Relaxed structures from a DFT study of gaseous La(iPr-fmd); name: (N,N'-diisopropylformamidinato)lanthanum

They can include metastable forms and fragments. An ion may have rearranged or come apart. Learned potentials proposed many of the starting structures.

The neutral form of La(iPr-fmd) (7 C, 15 H, 1 La and 2 N atoms, singlet), relaxed in ωB97X-D3(BJ):
25
pbc="F F F"
La 2.124 -0.926 -1.062
C 0.637 3.057 -1.429
C 0.622 2.344 -0.077
C 1.729 2.859 0.843
N 0.757 0.905 -0.267
C -0.211 0.093 0.111
N -0.066 -1.206 -0.072
C -1.12 -2.126 0.337
C -0.594 -3.089 1.401
C -1.666 -2.874 -0.879
H 1.591 2.867 -1.949
H 0.524 4.145 -1.304
H -0.177 2.691 -2.075
H -0.354 2.541 0.409
H 1.695 2.353 1.82
H 1.634 3.945 1.007
H 2.718 2.665 0.395
H -1.136 0.496 0.576
H -1.946 -1.535 0.781
H -0.222 -2.538 2.279
H -1.382 -3.784 1.731
H 0.242 -3.684 0.996
H -2.473 -3.566 -0.589
H -0.864 -3.462 -1.356
H -2.06 -2.171 -1.629

The cation of La(iPr-fmd) (7 C, 15 H, 1 La and 2 N atoms, charge +1, doublet), relaxed in ωB97X-D3(BJ):
25
pbc="F F F"
La 1.27 1.629 0.288
C 2.649 -0.431 -1.804
C 1.596 -1.387 -1.234
C 2.206 -2.701 -0.756
N 0.971 -0.665 -0.128
C -0.335 -0.458 -0.044
N -0.696 0.466 0.837
C -2.026 1.068 0.864
C -2.779 0.678 2.131
C -1.792 2.58 0.769
H 3.397 -0.181 -1.025
H 2.175 0.497 -2.192
H 3.209 -0.863 -2.646
H 0.846 -1.597 -2.019
H 1.429 -3.359 -0.339
H 2.696 -3.229 -1.588
H 2.954 -2.515 0.031
H -1.057 -0.937 -0.729
H -2.606 0.744 -0.02
H -2.918 -0.412 2.178
H -2.216 0.988 3.026
H -3.771 1.154 2.159
H -2.726 3.161 0.794
H -1.289 2.846 -0.185
H -1.185 2.925 1.63

The anion of La(iPr-fmd) (7 C, 15 H, 1 La and 2 N atoms, charge -1, doublet), relaxed in ωB97X-D3(BJ):
25
pbc="F F F"
La -2.143 -1.522 -0.379
C -1.41 2.139 -2.142
C -0.986 2.088 -0.671
C -1.914 2.943 0.197
N -0.981 0.724 -0.177
C 0.172 0.144 0.086
N 0.195 -1.103 0.509
C 1.475 -1.735 0.773
C 1.767 -2.833 -0.253
C 1.484 -2.297 2.197
H -0.725 1.542 -2.765
H -2.42 1.712 -2.257
H -1.422 3.175 -2.523
H 0.041 2.508 -0.597
H -2.935 2.53 0.165
H -1.58 2.932 1.247
H -1.947 3.989 -0.154
H 1.128 0.698 -0.076
H 2.281 -0.972 0.697
H 1.783 -2.418 -1.274
H 0.975 -3.599 -0.219
H 2.737 -3.321 -0.055
H 1.31 -1.495 2.932
H 2.443 -2.791 2.431
H 0.673 -3.036 2.308
